Relaxed structures: P-4m2 HgCdTe2(001) [zincblende (100)] on F-43m CdTe(100)

2 cells of HgCdTe2(001) on 2 of CdTe(100), with [110] along [001]; the film is strained by +0.1% and +0.1% in the plane and −0.1% along its normal. The learned potential PET-MAD placed the film on the substrate, for up to three pairs of terminations. DFT then relaxed up to 6 Å on each side of the interface, with the rest of the substrate held and the rest of the film rigid, and the same atoms of each slab alone.

The interface (22 Cd, 8 Hg and 30 Te atoms), relaxed in r2SCAN+rVV10:
60
Lattice="4.6152 4.6152 0 -4.6152 4.6152 0 0 0 60.48" pbc="T T F"
Te -0.323 2.311 7.291
Cd 2.305 2.304 7.255
Te 0.319 6.923 7.287
Cd 0 0.001 8.967
Cd 0 4.618 8.971
Te -2.309 4.63 10.617
Te 2.308 4.602 10.617
Cd -2.308 2.308 12.242
Cd 2.308 2.308 12.242
Te 0 2.308 13.874
Te 0 6.923 13.874
Cd 0 0 15.506
Cd 0 4.615 15.506
Te -2.308 4.615 17.137
Te 2.308 4.615 17.137
Cd -2.308 2.308 18.769
Cd 2.308 2.308 18.769
Te 0 2.308 20.401
Te 0 6.923 20.401
Cd 0 0 22.033
Cd 0 4.615 22.033
Te -2.311 4.609 23.653
Te 2.305 4.607 23.654
Cd 2.291 2.3 25.282
Cd 2.291 6.914 25.279
Te -0.015 2.307 26.9
Te -0.017 6.913 26.898
Cd -0.016 4.611 28.527
Hg 4.607 4.608 28.547
Te -2.308 4.606 30.167
Te 2.28 4.605 30.157
Cd 2.282 2.302 31.787
Cd 2.278 6.91 31.785
Te -0.029 2.295 33.399
Te -0.029 6.91 33.402
Hg -0.042 4.602 35.048
Hg 4.573 4.602 35.048
Te -2.35 4.602 36.692
Te 2.265 4.602 36.692
Cd 2.265 2.295 38.322
Cd 2.265 6.91 38.322
Te -0.042 2.295 39.951
Te -0.042 6.91 39.951
Hg -0.042 4.602 41.594
Hg 4.573 4.602 41.594
Te -2.35 4.602 43.238
Te 2.265 4.602 43.238
Cd 2.265 2.295 44.867
Cd 2.265 6.91 44.867
Te -0.042 2.295 46.497
Te -0.042 6.91 46.497
Hg -0.042 4.602 48.14
Hg 4.573 4.602 48.14
Te -2.337 4.605 49.785
Te 2.254 4.607 49.784
Cd 2.272 2.299 51.412
Cd 2.27 6.915 51.415
Te -0.037 1.971 53.106
Te -0.039 7.239 53.111
Hg -0.047 4.604 53.225

The strained slab of P-4m2 HgCdTe2(001) [zincblende (100)] alone (8 Cd, 8 Hg and 16 Te atoms), relaxed in r2SCAN+rVV10:
32
Lattice="4.6152 4.6152 0 -4.6152 4.6152 0 0 0 38.4" pbc="T T F"
Hg 4.574 4.603 7.571
Te -2.025 4.605 7.691
Te 1.944 4.605 7.692
Cd 2.268 2.298 9.379
Cd 2.268 6.914 9.379
Te -0.04 2.281 11.021
Te -0.04 6.925 11.021
Hg -0.042 4.602 12.655
Hg 4.573 4.602 12.655
Te -2.35 4.602 14.298
Te 2.265 4.602 14.298
Cd 2.265 2.295 15.928
Cd 2.265 6.91 15.928
Te -0.042 2.295 17.557
Te -0.042 6.91 17.557
Hg -0.042 4.602 19.201
Hg 4.573 4.602 19.201
Te -2.35 4.602 20.844
Te 2.265 4.602 20.844
Cd 2.265 2.295 22.474
Cd 2.265 6.91 22.474
Te -0.042 2.295 24.103
Te -0.042 6.91 24.103
Hg -0.042 4.602 25.747
Hg 4.573 4.602 25.747
Te -2.337 4.605 27.391
Te 2.254 4.607 27.39
Cd 2.272 2.299 29.018
Cd 2.27 6.915 29.021
Te -0.037 1.971 30.712
Te -0.039 7.239 30.717
Hg -0.047 4.604 30.831

The interface (22 Cd, 8 Hg and 30 Te atoms), relaxed in r2SCAN+rVV10:
60
Lattice="4.6152 4.6152 0 -4.6152 4.6152 0 0 0 60.48" pbc="T T F"
Te -0.024 2.299 6.51
Cd 0.002 0.595 8.581
Cd 0.013 4.02 8.571
Te -2.304 4.622 10.095
Te 2.309 4.622 10.106
Cd -2.283 6.926 11.75
Cd 2.286 6.935 11.752
Te 0 2.308 13.372
Te 0 6.923 13.372
Cd 0 0 15.004
Cd 0 4.615 15.004
Te -2.308 4.615 16.636
Te 2.308 4.615 16.636
Cd -2.308 2.308 18.268
Cd 2.308 2.308 18.268
Te 0 2.308 19.899
Te 0 6.923 19.899
Cd 0 0 21.531
Cd 0 4.615 21.531
Te -2.308 4.615 23.163
Te 2.308 4.615 23.163
Cd -2.245 6.935 24.79
Cd 2.115 6.902 24.795
Te -0.038 2.123 26.276
Te -0.057 7.24 26.545
Cd -0.199 4.636 27.465
Cd -4.078 5.15 28.541
Hg 2.177 4.479 28.819
Te -1.74 4.196 29.758
Te -0.968 6.81 30.782
Te -0.685 0.842 31.191
Cd 1.437 6.355 32.323
Cd 1.566 1.755 32.707
Te -3.044 3.934 34.149
Te 1.487 4.119 34.166
Hg -0.778 3.957 35.792
Hg 3.837 3.957 35.792
Te -0.778 1.649 37.435
Te -0.778 6.265 37.435
Cd 1.529 1.649 39.065
Cd 1.529 6.265 39.065
Te -3.086 3.957 40.694
Te 1.529 3.957 40.694
Hg -0.778 3.957 42.338
Hg 3.837 3.957 42.338
Te -0.778 1.649 43.981
Te -0.778 6.265 43.981
Cd 1.529 1.649 45.611
Cd 1.529 6.265 45.611
Te -3.086 3.957 47.24
Te 1.529 3.957 47.24
Hg -0.778 3.957 48.884
Hg 3.837 3.957 48.884
Te -0.775 1.662 50.528
Te -0.773 6.253 50.527
Cd 1.534 1.656 52.155
Cd 1.534 6.269 52.158
Te -3.41 3.962 53.849
Te 1.858 3.96 53.854
Hg -0.777 3.952 53.968
